Relaxed surfaces of Fe3PtN (Pm-3m)

Miller indices refer to the conventional cell with roughly a = 3.9 Å. A slab's termination, or an adsorbate's site, needn't be the most stable one. Unless it was free, the lattice is the bulk crystal's, which may come from another functional.

A (100) slab (9 Fe, 3 N and 3 Pt atoms, net moment 28.1 μB), relaxed in r2SCAN with the first 5 atoms held:
15
Lattice="3.8466 0 0 0 3.8466 0 0 0 23.8364" pbc="T T F"
Fe 1.923 0 10.957
Fe 0 1.923 10.957
N 1.923 1.923 10.957
Pt 0 0 12.88
Fe 1.923 1.923 12.88
N 1.923 1.923 6.978
Fe 1.923 0 7.216
Fe 0 1.923 7.216
Pt 0 0 9.024
Fe 1.923 1.923 9.017
Fe 1.923 0 14.786
Fe 0 1.923 14.786
N 1.923 1.923 14.804
Pt 0 0 16.626
Fe 1.923 1.923 16.848

A (111) slab (30 Fe, 10 N and 10 Pt atoms, net moment 92.7 μB), relaxed in r2SCAN:
50
Lattice="5.4399 0 0 0 9.4221 0 0 0 25.3241" pbc="T T F"
N 0 0.03 7.129
Fe 1.335 0.807 8.102
Fe 4.105 0.807 8.102
Fe 2.72 3.226 8.214
Fe 0 7.958 8.166
Pt 0 3.18 8.329
Fe 1.465 5.429 8.306
Fe 3.975 5.429 8.306
Pt 2.72 7.826 8.326
N 2.72 1.557 9.225
N 0 6.317 9.223
Pt 0 0.005 10.407
Fe 2.72 0.034 10.432
Fe 0 4.731 10.443
Fe 1.337 7.069 10.434
Fe 4.103 7.069 10.434
Fe 1.377 2.321 10.459
Fe 4.063 2.321 10.459
Pt 2.72 4.692 10.475
N 2.72 7.856 11.53
N 0 3.137 11.561
Fe 1.352 8.618 12.649
Fe 4.088 8.618 12.649
Fe 0 1.57 12.662
Pt 2.72 1.57 12.662
Fe 1.352 3.945 12.676
Fe 4.088 3.945 12.676
Pt 0 6.281 12.662
Fe 2.72 6.281 12.662
N 0 0.004 13.763
N 2.72 4.707 13.794
Pt 2.72 7.871 14.849
Fe 1.377 0.82 14.865
Fe 4.063 0.82 14.865
Pt 0 3.136 14.917
Fe 2.72 3.106 14.892
Fe 1.337 5.494 14.89
Fe 4.103 5.494 14.89
Fe 0 7.832 14.881
N 2.72 1.584 16.099
N 0 6.246 16.101
Pt 2.72 4.737 16.998
Fe 1.465 7.134 17.018
Fe 3.975 7.134 17.018
Pt 0 9.383 16.996
Fe 2.72 9.336 17.11
Fe 1.335 2.334 17.222
Fe 4.105 2.334 17.222
Fe 0 4.605 17.158
N 0 3.111 18.195

A (110) slab (24 Fe, 8 N and 8 Pt atoms, net moment 74.4 μB), relaxed in r2SCAN:
40
Lattice="5.4399 0 0 0 7.6931 0 0 0 25.0997" pbc="T T F"
Fe 4.41 1.923 7.458
Fe 1.03 5.77 7.458
N 2.715 1.923 8.347
N 2.725 5.77 8.347
Fe 2.72 0 8.454
Fe 2.72 3.847 8.454
Pt 0 0 8.575
Pt 0 3.847 8.575
Fe 1.333 1.923 9.69
Fe 4.107 5.77 9.69
Fe 4.025 1.923 9.84
Fe 1.415 5.77 9.84
N 0.008 1.923 11.149
N 5.432 5.77 11.149
Fe 0 0 11.248
Pt 2.72 0 11.159
Fe 0 3.847 11.248
Pt 2.72 3.847 11.159
Fe 1.366 1.923 12.549
Fe 4.074 5.77 12.549
Fe 4.086 1.923 12.551
Fe 1.354 5.77 12.551
Pt 0 0 13.941
Fe 2.72 0 13.851
Pt 0 3.847 13.941
Fe 2.72 3.847 13.851
N 2.728 1.923 13.951
N 2.712 5.77 13.951
Fe 1.305 1.923 15.26
Fe 4.135 5.77 15.26
Fe 4.053 1.923 15.41
Fe 1.387 5.77 15.41
Pt 2.72 0 16.525
Pt 2.72 3.847 16.525
Fe 0 0 16.646
Fe 0 3.847 16.646
N 5.435 1.923 16.753
N 0.005 5.77 16.753
Fe 1.69 1.923 17.642
Fe 3.75 5.77 17.642

A (310) slab (54 Fe, 18 N and 18 Pt atoms, net moment 168.2 μB), relaxed in r2SCAN:
90
Lattice="7.6931 0 0 0 12.1639 0 0 0 25.1675" pbc="T T F"
Fe 1.923 9.614 7.302
Fe 1.923 4.393 7.414
N 1.923 2.478 7.524
N 5.77 2.308 7.64
Fe 3.889 2.598 7.812
Fe 7.651 2.598 7.812
Pt 3.95 8.302 7.894
Pt 7.589 8.302 7.894
Fe 1.923 6.808 8.249
Fe 1.923 0.782 8.415
Fe 5.77 6.495 8.373
Fe 5.77 0.63 8.469
N 1.923 11.039 8.68
Pt 0.037 4.989 8.938
Pt 3.81 4.989 8.938
Fe 3.86 10.852 8.893
N 5.77 10.942 8.863
Fe 7.679 10.852 8.893
Fe 1.923 3.035 9.443
Fe 5.77 3.131 9.398
Fe 1.923 9.227 9.634
Fe 5.77 9.165 9.569
Pt 3.869 1.186 10.114
Pt 7.671 1.186 10.114
N 1.923 7.381 10.245
Fe 0.004 7.339 10.276
Fe 3.843 7.339 10.276
N 5.77 7.356 10.261
Fe 5.77 5.497 10.74
Fe 1.923 11.538 10.661
Fe 1.923 5.515 10.77
Fe 5.77 11.554 10.771
Fe -0.001 3.616 11.305
N 1.923 3.629 11.27
Fe 3.847 3.616 11.305
N 5.77 3.646 11.27
Pt 3.875 9.758 11.423
Pt 7.665 9.758 11.423
Fe 1.923 1.796 11.904
Fe 5.77 1.838 11.987
Fe 1.923 7.925 12.075
Fe 5.77 7.924 12.087
N 1.923 12.147 12.537
Fe 0 0 12.584
Fe 3.847 0 12.584
N 5.77 0.017 12.63
Pt 0 6.082 12.584
Pt 3.847 6.082 12.584
Fe 1.923 4.24 13.081
Fe 5.77 4.239 13.092
Fe 1.923 10.326 13.18
Fe 5.77 10.367 13.264
Pt 0.028 2.406 13.745
Pt 3.818 2.406 13.745
Fe 0.001 8.548 13.863
N 1.923 8.518 13.897
Fe 3.846 8.548 13.863
N 5.77 8.534 13.898
Fe 1.923 0.61 14.396
Fe 5.77 6.649 14.397
Fe 1.923 6.667 14.428
Fe 5.77 0.626 14.506
N 1.923 4.808 14.906
Fe 3.851 4.825 14.891
N 5.77 4.783 14.923
Fe 7.689 4.825 14.891
Pt 0.022 10.977 15.054
Pt 3.824 10.977 15.054
Fe 5.77 2.936 15.534
Fe 1.923 2.999 15.598
Fe 5.77 9.129 15.724
Fe 1.923 9.033 15.769
Pt 3.883 7.175 16.23
Pt 7.656 7.175 16.23
N 1.923 1.222 16.305
Fe 0.014 1.311 16.274
Fe 3.833 1.311 16.274
N 5.77 1.125 16.487
Fe 1.923 11.534 16.698
Fe 1.923 5.668 16.795
Fe 5.77 11.382 16.752
Fe 5.77 5.356 16.919
Pt 0.104 3.861 17.274
Pt 3.743 3.861 17.274
Fe 0.042 9.566 17.356
Fe 3.804 9.566 17.356
N 1.923 9.856 17.527
N 5.77 9.686 17.644
Fe 5.77 7.771 17.754
Fe 5.77 2.55 17.865

A (211) slab (21 Fe, 7 N and 7 Pt atoms, net moment 65.4 μB), relaxed in r2SCAN with the first 12 atoms held:
35
Lattice="5.4399 0 0 0 6.6624 0 0 0 25.2125" pbc="T T F"
Fe 1.36 4.442 11.036
Fe 4.08 4.442 11.036
Fe 0 0 11.821
Pt 2.72 0 11.821
N 2.72 3.331 11.821
Fe 1.36 2.221 12.606
Fe 4.08 2.221 12.606
N 0 1.11 13.391
Pt 0 4.442 13.391
Fe 2.72 4.442 13.391
Fe 1.36 0 14.177
Fe 4.08 0 14.177
Pt 0 0.203 7.256
Fe 2.72 6.39 7.31
Fe 1.273 2.366 8.045
Fe 4.167 2.366 8.045
Fe 0 4.564 8.448
N 2.72 1.18 8.609
Pt 2.72 4.396 8.723
Fe 1.382 0.023 9.471
Fe 4.058 0.023 9.471
N 0 5.566 10.236
Pt 0 2.247 10.292
Fe 2.72 2.196 10.268
Fe 0 2.312 14.932
Pt 2.72 2.257 14.968
N 2.72 5.509 15.022
Fe 1.311 4.466 15.851
Fe 4.129 4.466 15.851
Pt 0 0.047 16.376
Fe 2.72 6.564 16.641
N 0 3.347 16.674
Fe 1.347 2.092 17.196
Fe 4.093 2.092 17.196
N 2.72 1.181 17.973
